Relaxed structures from a DFT study of an interstitial N2 molecule in amorphous Ga-Zn oxide (Ga:Zn = 2:1)

They can include metastable forms and reference structures, such as a clean host or a free molecule. Learned potentials proposed many of the starting structures, and made any amorphous part.

A periodic cell (Ga48N2O96Zn24), relaxed in r2SCAN:
170
Lattice="12.7882 0 0 0 12.7882 0 0 0 12.7882" pbc="T T T"
O 12.483 1.545 0.121
O 8.536 10.516 0.095
Ga 5.691 3.435 0.175
O 8.939 6.457 0.174
Ga 2.383 7.693 0.172
O 5.997 5.315 0.32
Zn 5.158 9.091 0.529
O 7.034 2.247 0.582
O 1.024 6.47 0.591
Zn 7.127 6.979 0.604
O 11.2 11.895 0.618
O 3.743 0.715 0.77
Ga 0.07 12.72 0.938
Ga 11.944 3.138 1.117
O 4.11 7.489 1.097
Zn 2.034 4.704 1.219
O 10.951 9.007 1.213
O 1.604 9.054 1.25
Ga 4.358 11.84 1.332
O 8.024 0.013 1.39
O 5.816 10.707 1.517
Zn 9.991 0.293 1.568
Zn 12.63 8.111 1.565
Ga 7.6 10.999 1.601
Ga 9.632 5.843 1.73
O 10.499 2.1 1.905
O 4.946 3.326 1.9
O 0.813 3.434 1.913
O 10.899 4.56 1.878
Ga 7.039 1.351 2.22
Ga 4 1.794 2.273
O 8.276 4.694 2.341
O 7.468 7.849 2.319
Zn 9.356 8.755 2.424
Zn 6.385 4.569 2.516
O 5.421 0.588 2.7
Ga 9.508 3.357 2.813
O 2.641 5.685 2.774
Zn 2.537 9.552 2.839
O 3.272 11.463 2.772
O 0.437 12.633 2.751
Ga 4.052 6.841 2.853
O 9.976 7.031 3.093
O 8.434 10.327 3.088
O 5.542 5.988 3.423
O 0.171 7.389 3.406
O 10.264 12.437 3.437
O 7.955 2.318 3.477
O 2.765 1.947 3.6
O 3.921 8.524 3.608
Zn 0.94 3.007 3.766
Ga 1.883 12.065 3.818
Ga 6.918 7.172 3.91
Ga 1.385 6.12 4.041
Ga 11.891 0.064 4.075
O 1.356 10.306 4.148
Ga 11.339 7.382 4.26
Ga 8.947 11.542 4.366
Zn 5.551 12.421 4.377
O 12.327 1.804 4.46
O 7.5 12.707 4.546
O 9.886 3.657 4.675
O 0.45 4.694 4.735
O 11.003 9.169 4.653
O 7.757 5.997 5.09
Ga 12.669 9.946 5.11
Ga 8.207 1.509 5.15
Ga 4.604 9.026 5.222
O 2.603 6.625 5.329
O 5.208 10.786 5.258
Ga 3.137 1.651 5.42
Ga 9.362 5.274 5.44
O 6.081 7.945 5.387
O 1.989 0.152 5.461
O 12.288 11.751 5.532
O 4.887 1.096 5.608
Ga 11.055 2.454 5.564
O 11.005 6.164 5.599
O 9.839 1.109 5.924
O 9.335 11.135 6.085
Zn 3.102 4.989 6.219
O 2.605 3.134 6.301
Ga 12.416 5.1 6.414
O 0.18 8.683 6.414
Zn 10.152 9.416 6.433
Zn 6.329 6.257 6.502
O 7.418 2.396 6.615
O 3.55 8.996 6.764
O 11.793 3.39 6.917
Zn 1.93 7.566 6.911
Ga 5.567 11.149 7.017
Ga 0.799 12.671 6.984
Ga 5.92 1.373 7.112
O 4.864 5.152 7.109
Ga 10.374 12.315 7.203
O 9.064 4.999 7.269
O 1.249 5.522 7.356
O 9.281 7.982 7.399
O 11.942 0.683 7.464
O 6.644 12.506 7.551
O 6.219 9.639 7.792
O 1.122 11.038 7.817
O 3.933 11.636 7.772
Ga 8.416 3.397 7.919
O 11.066 10.58 7.908
Ga 2.767 10.178 8.038
O 1.956 0.968 8.116
Ga 12.697 9.528 8.061
Zn 2.049 2.917 8.168
O 11.638 5.812 8.196
Ga 7.723 8.65 8.167
Ga 9.942 6.417 8.251
O 6.684 7.114 8.334
Zn 4.913 8.259 8.255
O 4.809 1.725 8.523
Ga 11.748 2.265 8.528
O 1.54 8.672 8.633
O 3.515 7.006 8.721
Ga 3.557 0.362 8.777
O 9.829 2.541 8.787
O 9.374 12.487 8.785
Ga 4.339 5.362 8.859
Ga 0.436 5.281 9.001
O 7.14 3.807 9.114
O 0.332 3.425 9.284
O 11.549 8.579 9.269
Zn 7.452 11.877 9.256
O 3.095 4.086 9.362
O 8.403 9.906 9.396
Ga 10.295 9.951 9.62
Zn 7.186 5.683 9.671
O 3.773 9.625 9.659
Ga 9.235 1.163 9.883
Zn 6.072 2.399 9.918
O 9.059 6.325 9.895
Ga 2.637 8.036 10.045
O 11.933 1.336 10.187
O 7.367 0.972 10.265
O 5.377 5.527 10.392
O 0.962 6.248 10.429
O 3.716 12.491 10.484
Zn 12.615 8.103 10.715
Ga 4.571 10.876 10.817
O 6.412 10.941 10.782
O 11.095 10.841 11.03
Ga 3.263 3.485 11.085
Ga 0.196 2.431 11.217
O 2.022 2.175 11.257
O 9.502 8.847 11.347
O 4.944 2.781 11.442
O 1.46 8.769 11.438
Ga 7.693 9.631 11.394
Zn 11.289 12.732 11.405
Ga 9.757 7.047 11.454
O 3.549 7.393 11.526
O 9.612 0.874 11.646
N 8.465 3.935 11.685
N 9.532 3.705 11.759
O 11.523 6.919 11.846
Zn 2.679 0.508 11.941
Ga 0.084 5.701 11.989
Ga 4.618 6.001 12.033
O 6.539 8.367 12.136
Zn 7.798 0.873 12.227
O 12.44 3.967 12.156
O 3.245 4.725 12.457
Zn 1.836 10.34 12.49
O 1.268 12.087 12.529
O 3.89 10.584 12.585
Ga 10.431 10.197 12.683

A periodic cell (Ga48N2O96Zn24), relaxed in HSE06:
170
Lattice="12.7882 0 0 0 12.7882 0 0 0 12.7882" pbc="T T T"
O 12.484 1.54 0.125
O 8.532 10.524 0.099
Ga 5.692 3.441 0.178
O 8.937 6.452 0.174
Ga 2.378 7.685 0.172
O 5.98 5.319 0.306
Zn 5.158 9.098 0.522
O 7.031 2.252 0.581
O 1.024 6.46 0.577
Zn 7.123 6.976 0.6
O 11.201 11.902 0.622
O 3.753 0.712 0.777
Ga 0.07 12.717 0.943
Ga 11.939 3.134 1.118
O 4.087 7.525 1.114
Zn 2.027 4.716 1.225
O 1.598 9.05 1.246
O 10.949 9.024 1.21
Ga 4.351 11.835 1.332
O 8.025 0.02 1.391
O 5.817 10.72 1.51
Zn 9.994 0.29 1.588
Zn 12.627 8.131 1.578
Ga 7.598 11.01 1.601
Ga 9.616 5.838 1.734
O 10.5 2.101 1.909
O 4.96 3.314 1.903
O 0.801 3.441 1.91
O 10.877 4.552 1.867
Ga 7.039 1.356 2.213
Ga 4.011 1.786 2.279
O 8.268 4.688 2.35
O 7.472 7.84 2.323
Zn 9.35 8.757 2.413
Zn 6.378 4.553 2.548
O 5.43 0.593 2.707
Ga 9.508 3.356 2.811
O 2.638 5.699 2.779
Zn 2.537 9.55 2.835
O 3.262 11.464 2.766
O 0.437 12.636 2.755
Ga 4.048 6.852 2.852
O 9.982 7.036 3.078
O 8.436 10.337 3.082
O 5.538 5.998 3.413
O 0.161 7.38 3.408
O 10.275 12.432 3.449
O 7.957 2.311 3.474
O 2.778 1.962 3.598
O 3.901 8.517 3.632
Zn 0.932 3.007 3.759
Ga 1.874 12.053 3.818
Ga 6.918 7.167 3.907
Ga 1.381 6.124 4.045
Ga 11.898 0.062 4.083
O 1.34 10.301 4.131
Ga 11.33 7.373 4.256
Ga 8.953 11.542 4.367
Zn 5.567 12.427 4.388
O 12.322 1.802 4.462
O 7.512 12.707 4.556
O 9.88 3.652 4.673
O 0.453 4.697 4.736
O 11.019 9.152 4.673
Ga 8.213 1.509 5.148
O 7.759 5.994 5.085
Ga 12.674 9.942 5.117
Ga 4.61 9.028 5.225
O 2.583 6.621 5.34
O 5.21 10.786 5.263
Ga 3.137 1.65 5.412
Ga 9.358 5.264 5.441
O 6.082 7.944 5.377
O 1.989 0.153 5.45
O 12.308 11.748 5.528
O 4.882 1.094 5.612
Ga 11.052 2.454 5.561
O 11 6.149 5.587
O 9.84 1.113 5.922
O 9.356 11.137 6.079
Zn 3.104 4.984 6.207
O 2.612 3.13 6.296
Ga 12.412 5.093 6.409
O 0.196 8.705 6.433
Zn 10.162 9.417 6.445
Zn 6.328 6.26 6.498
O 7.418 2.385 6.613
O 3.565 9 6.772
O 11.785 3.388 6.913
Zn 1.926 7.567 6.924
Ga 5.565 11.139 7.02
Ga 0.806 12.671 6.983
Ga 5.92 1.363 7.107
O 4.856 5.165 7.109
Ga 10.376 12.315 7.207
O 9.053 4.992 7.266
O 1.228 5.52 7.362
O 9.283 7.981 7.408
O 11.945 0.678 7.46
O 6.636 12.499 7.548
O 6.234 9.637 7.786
O 1.135 11.048 7.826
O 3.939 11.629 7.781
Ga 8.415 3.388 7.914
O 11.069 10.587 7.913
Ga 2.773 10.175 8.041
O 1.968 0.965 8.105
Ga 12.711 9.55 8.074
Zn 2.045 2.917 8.161
O 11.619 5.811 8.191
Ga 7.731 8.649 8.175
Ga 9.926 6.407 8.25
O 6.687 7.119 8.328
Zn 4.922 8.261 8.255
O 4.819 1.71 8.52
Ga 11.745 2.258 8.526
O 1.557 8.689 8.646
O 3.516 7.014 8.733
Ga 3.561 0.358 8.774
O 9.826 2.53 8.774
O 9.371 12.489 8.78
Ga 4.322 5.364 8.853
Ga 0.407 5.27 8.996
O 7.149 3.799 9.114
O 0.324 3.418 9.272
O 11.575 8.614 9.284
Zn 7.454 11.878 9.251
O 3.102 4.074 9.363
O 8.414 9.895 9.403
Ga 10.302 9.96 9.624
Zn 7.183 5.678 9.655
O 3.789 9.633 9.664
Ga 9.227 1.163 9.874
Zn 6.068 2.396 9.917
O 9.056 6.337 9.897
Ga 2.666 8.061 10.054
O 11.939 1.336 10.184
O 7.369 0.972 10.263
O 5.372 5.523 10.371
O 0.929 6.221 10.43
O 3.716 12.492 10.481
Zn 12.636 8.066 10.704
Ga 4.579 10.889 10.817
O 6.417 10.937 10.775
O 11.071 10.856 11.038
Ga 3.259 3.476 11.084
Ga 0.192 2.423 11.224
O 2.016 2.173 11.262
O 4.945 2.793 11.445
O 1.475 8.758 11.438
O 9.497 8.849 11.36
Ga 7.697 9.636 11.401
Zn 11.28 12.745 11.413
Ga 9.752 7.054 11.459
O 3.552 7.378 11.535
O 9.613 0.898 11.632
N 9.55 3.738 11.685
N 8.481 3.936 11.682
O 11.516 6.914 11.842
Zn 2.678 0.505 11.947
Ga 0.065 5.69 11.994
Ga 4.609 5.974 12.003
O 6.545 8.377 12.143
Zn 7.808 0.891 12.224
O 12.43 3.956 12.158
O 3.243 4.713 12.453
Zn 1.841 10.334 12.491
O 1.274 12.082 12.547
O 3.895 10.593 12.579
Ga 10.423 10.209 12.684
